Relaxed structures: Pnma GdScO3(001) on Fm-3m RbCl(110)

2 cells of GdScO3(001) on 3 of RbCl(110), with [010] along [1-1-2]; the film is strained by +1.5% and −1.1% in the plane and +0.2% along its normal. The learned potential PET-MAD placed the film on the substrate, for up to three pairs of terminations. DFT then relaxed up to 6 Å on each side of the interface, with the rest of the substrate held and the rest of the film rigid, and the same atoms of each slab alone.

The interface (24 Cl, 28 Gd, 84 O, 24 Rb and 28 Sc atoms), relaxed in r2SCAN+rVV10:
188
Lattice="4.634 6.5535 0 -9.268 6.5535 0 0 0 50.4" pbc="T T F"
Rb -2.323 3.276 7.149
Rb 2.311 3.276 7.149
Cl -6.942 6.552 7.143
Cl -2.308 6.552 7.143
Cl 2.326 6.552 7.143
Rb -2.323 9.83 7.149
Cl -4.637 3.28 9.334
Cl -0.003 3.28 9.334
Cl -4.637 9.834 9.334
Rb -9.263 6.558 9.365
Rb -4.629 6.558 9.365
Rb 0.005 6.558 9.365
Rb -2.317 3.277 11.71
Rb 2.317 3.277 11.71
Cl -6.951 6.553 11.71
Cl -2.317 6.553 11.71
Cl 2.317 6.553 11.71
Rb -2.317 9.83 11.71
Rb 0 0 14.027
Cl -4.634 3.277 14.027
Cl 0 3.277 14.027
Rb -4.634 6.553 14.027
Rb 0 6.553 14.027
Cl -4.634 9.83 14.027
Rb -2.317 3.277 16.345
Rb 2.317 3.277 16.345
Cl -6.951 6.553 16.345
Cl -2.317 6.553 16.345
Cl 2.317 6.553 16.345
Rb -2.317 9.83 16.345
Rb 0 0 18.662
Cl -4.634 3.277 18.662
Cl 0 3.277 18.662
Rb -4.634 6.553 18.662
Rb 0 6.553 18.662
Cl -4.634 9.83 18.662
Cl -7.007 6.529 20.798
Cl 2.334 6.612 20.841
Rb -6.929 9.814 20.878
Cl -2.224 6.507 21.107
Rb -2.178 9.803 21.112
Rb -2.419 3.297 21.225
Cl -4.631 10.005 23.011
Rb -4.946 6.753 23.141
Rb -4.651 13.019 23.069
Rb 0.419 6.262 23.302
Cl -4.681 3.59 23.708
Cl 1.275 2.593 23.85
O -0.797 4.859 25.411
O -7.456 5.367 25.351
O 1.92 8.227 25.355
O -5.253 8.023 25.476
O 2.119 5.474 25.584
Gd -4.753 10.284 25.853
Gd -2.698 3.773 26.116
O -2.826 9.117 26.065
Sc 0.864 3.942 26.151
Gd -7.204 7.409 26.243
Sc -1.48 10.613 26.18
Sc 3.243 7.084 26.339
Sc -3.641 7.264 26.435
Gd 0.232 6.918 26.549
O -4.406 5.313 26.596
O 0.065 2.006 26.753
O -0.093 9.065 27.232
O -6.578 9.741 27.218
O -4.89 12.156 27.308
O -1.851 6.716 27.368
O 0.44 4.885 27.915
O 2.121 7.253 27.965
O -2.114 10.845 28.073
O -4.169 7.863 28.204
O -2.148 3.634 28.256
O -6.852 7.002 28.344
Gd 2.493 5.163 28.845
Gd -2.084 8.683 28.777
Sc -3.586 12.021 28.93
Sc -1.317 5.5 28.974
Gd -5.028 5.674 29.034
Sc -5.844 8.755 28.957
Sc 1.054 8.793 28.995
Gd -0.326 2.416 29.055
O -0.343 7.306 29.584
O -4.915 10.522 29.593
O -0.026 0.374 29.988
O 1.699 2.84 29.969
O -4.662 3.615 30.012
O -2.966 5.913 30.068
O -2.373 1.994 30.645
O -0.634 4.4 30.63
O -7.007 5.271 30.645
O -5.268 7.677 30.63
O 1.97 5.664 30.999
O -2.664 8.941 30.999
Gd -2.655 4.01 31.579
Gd -7.289 7.287 31.579
Sc 1.085 3.822 31.675
Sc -3.549 7.098 31.675
Sc 3.402 7.1 31.675
Sc -1.232 10.377 31.675
Gd 0.191 6.911 31.771
Gd -4.443 10.188 31.771
O 0.197 1.98 32.351
O -4.437 5.257 32.351
O -1.831 6.522 32.723
O -0.091 8.927 32.706
O -6.465 9.799 32.723
O -4.725 12.204 32.706
O 0.485 4.881 33.359
O 2.226 7.288 33.373
O -4.149 8.157 33.359
O -2.408 10.565 33.373
O -2.12 3.618 33.731
O -6.754 6.895 33.731
Gd 2.508 5.273 34.311
Gd -2.126 8.55 34.311
Sc -1.232 5.46 34.406
Sc -5.866 8.736 34.406
Sc 1.086 8.737 34.405
Sc -3.548 12.014 34.405
Gd -0.339 2.372 34.5
Gd -4.973 5.649 34.5
O -0.347 7.301 35.081
O -4.981 10.578 35.081
O -0.056 0.355 35.436
O -4.69 3.632 35.436
O 1.683 2.761 35.453
O -2.951 6.038 35.453
O -2.373 1.994 36.106
O -0.634 4.4 36.091
O -7.007 5.271 36.106
O -5.268 7.677 36.091
O 1.97 5.664 36.46
O -2.664 8.941 36.46
Gd -2.655 4.01 37.04
Gd -7.289 7.287 37.04
Sc 1.085 3.822 37.136
Sc -3.549 7.098 37.136
Sc 3.402 7.1 37.136
Sc -1.232 10.377 37.136
Gd 0.191 6.911 37.232
Gd -4.443 10.188 37.232
O 0.197 1.98 37.812
O -4.437 5.257 37.812
O -1.831 6.522 38.184
O -0.091 8.927 38.167
O -6.465 9.799 38.184
O -4.725 12.204 38.167
O 0.53 4.94 38.786
O 2.182 7.245 38.799
O -4.104 8.217 38.786
O -2.452 10.522 38.799
O -2.103 3.616 39.135
O -6.737 6.892 39.135
Gd 2.534 5.249 39.732
Gd -2.1 8.526 39.732
Sc -1.201 5.409 39.83
Sc -5.835 8.686 39.83
Sc 1.138 8.715 39.829
Sc -3.496 11.992 39.829
Gd -0.35 2.364 39.998
Gd -4.984 5.641 39.998
O -0.342 7.282 40.499
O -4.976 10.559 40.499
O -0.046 0.287 40.796
O 1.713 2.761 40.803
O -4.68 3.564 40.796
O -2.921 6.038 40.803
O -0.564 4.283 41.449
O -5.197 7.56 41.449
O -2.225 1.94 41.452
O -6.859 5.216 41.452
O 1.959 5.653 42.214
O -2.675 8.929 42.214
Sc 1.231 3.643 42.529
Gd -2.602 3.969 42.489
Sc -3.403 6.92 42.529
Sc 3.613 7.01 42.533
Gd -7.236 7.246 42.489
Sc -1.021 10.287 42.533
Gd 0.093 6.976 42.58
Gd -4.541 10.253 42.58
O 0.195 1.986 43.048
O -4.439 5.262 43.048
O -1.736 6.048 43.299
O 0.353 9.007 43.303
O -6.37 9.325 43.299
O -4.281 12.284 43.303

The strained slab of Pnma GdScO3(001) alone (28 Gd, 84 O and 28 Sc atoms), relaxed in r2SCAN+rVV10:
140
Lattice="4.634 6.5535 0 -9.268 6.5535 0 0 0 32" pbc="T T F"
O -0.654 4.847 7.043
O -5.392 8.18 7.048
O 1.863 8.405 7.043
O -2.859 11.765 7.05
O 2.244 5.467 7.244
Gd -4.748 10.412 7.571
O -2.862 9.08 7.67
Gd -2.55 3.942 7.761
Sc 0.964 3.979 7.838
Sc 3.221 7.17 7.84
Gd -7.225 7.251 7.827
Sc -3.763 7.295 7.91
Sc -1.482 10.525 7.913
Gd 0.202 6.912 7.976
O -4.441 5.28 8.069
O 0.173 2.017 8.176
O -1.902 6.612 8.886
O -0.22 8.996 8.886
O -6.541 9.866 8.944
O -4.836 12.282 8.945
O 0.476 4.933 9.53
O 2.152 7.312 9.529
O -4.229 7.819 9.742
O -2.133 10.79 9.747
O -2.12 3.637 9.874
O -6.848 6.982 9.936
Gd 2.541 5.258 10.431
Gd -2.149 8.576 10.367
Sc -1.278 5.511 10.569
Sc -5.866 8.768 10.566
Sc 1.026 8.775 10.572
Sc -3.575 12.017 10.567
Gd -0.337 2.385 10.668
Gd -5.019 5.69 10.674
O -0.357 7.304 11.208
O -4.909 10.524 11.206
O -0.04 0.358 11.598
O 1.676 2.758 11.608
O -4.601 3.643 11.639
O -2.945 5.965 11.646
O -0.623 4.396 12.236
O -5.257 7.672 12.236
O -2.362 1.99 12.251
O -6.996 5.267 12.251
O 1.981 5.659 12.606
O -2.653 8.936 12.606
Gd -2.644 4.005 13.185
Gd -7.278 7.282 13.185
Sc 1.096 3.817 13.281
Sc -3.538 7.094 13.281
Sc 3.414 7.096 13.281
Sc -1.22 10.372 13.281
Gd 0.203 6.907 13.377
Gd -4.431 10.183 13.377
O 0.209 1.976 13.957
O -4.425 5.253 13.957
O -1.82 6.518 14.33
O -0.079 8.923 14.313
O -6.454 9.794 14.33
O -4.713 12.199 14.313
O 0.497 4.876 14.965
O 2.237 7.284 14.98
O -4.137 8.153 14.965
O -2.397 10.56 14.98
O -2.108 3.614 15.337
O -6.742 6.891 15.337
Gd 2.52 5.268 15.918
Gd -2.114 8.545 15.918
Sc -1.221 5.455 16.012
Sc -5.855 8.732 16.012
Sc 1.097 8.732 16.011
Sc -3.537 12.009 16.011
Gd -0.327 2.367 16.106
Gd -4.961 5.644 16.106
O -0.335 7.297 16.687
O -4.969 10.573 16.687
O -0.044 0.351 17.043
O -4.678 3.627 17.043
O 1.695 2.756 17.059
O -2.939 6.033 17.059
O -2.362 1.99 17.712
O -0.623 4.396 17.697
O -6.996 5.267 17.712
O -5.257 7.672 17.697
O 1.981 5.659 18.067
O -2.653 8.936 18.067
Gd -2.644 4.005 18.646
Gd -7.278 7.282 18.646
Sc 1.096 3.817 18.742
Sc -3.538 7.094 18.742
Sc 3.414 7.096 18.742
Sc -1.22 10.372 18.742
Gd 0.203 6.907 18.839
Gd -4.431 10.183 18.839
O 0.209 1.976 19.418
O -4.425 5.253 19.418
O -1.82 6.518 19.791
O -0.079 8.923 19.774
O -6.454 9.794 19.791
O -4.713 12.199 19.774
O 0.541 4.936 20.393
O 2.193 7.24 20.406
O -4.093 8.213 20.393
O -2.441 10.517 20.406
O -2.091 3.611 20.741
O -6.725 6.888 20.741
Gd 2.546 5.245 21.339
Gd -2.088 8.521 21.339
Sc -1.189 5.405 21.436
Sc -5.823 8.682 21.436
Sc 1.15 8.711 21.436
Sc -3.484 11.987 21.436
Gd -0.339 2.36 21.604
Gd -4.973 5.636 21.604
O -0.33 7.278 22.105
O -4.964 10.555 22.105
O -0.034 0.282 22.403
O 1.725 2.757 22.409
O -4.668 3.559 22.403
O -2.909 6.034 22.409
O -2.213 1.935 23.059
O -0.552 4.278 23.055
O -6.847 5.212 23.059
O -5.186 7.555 23.055
O 1.971 5.648 23.82
O -2.663 8.925 23.82
Sc 1.243 3.638 24.135
Gd -2.59 3.964 24.095
Sc -3.391 6.915 24.135
Sc 3.625 7.005 24.139
Gd -7.224 7.241 24.095
Sc -1.009 10.282 24.139
Gd 0.104 6.972 24.186
Gd -4.53 10.248 24.186
O 0.206 1.981 24.655
O -4.428 5.258 24.655
O -1.724 6.043 24.906
O 0.365 9.003 24.909
O -6.359 9.32 24.906
O -4.269 12.279 24.909
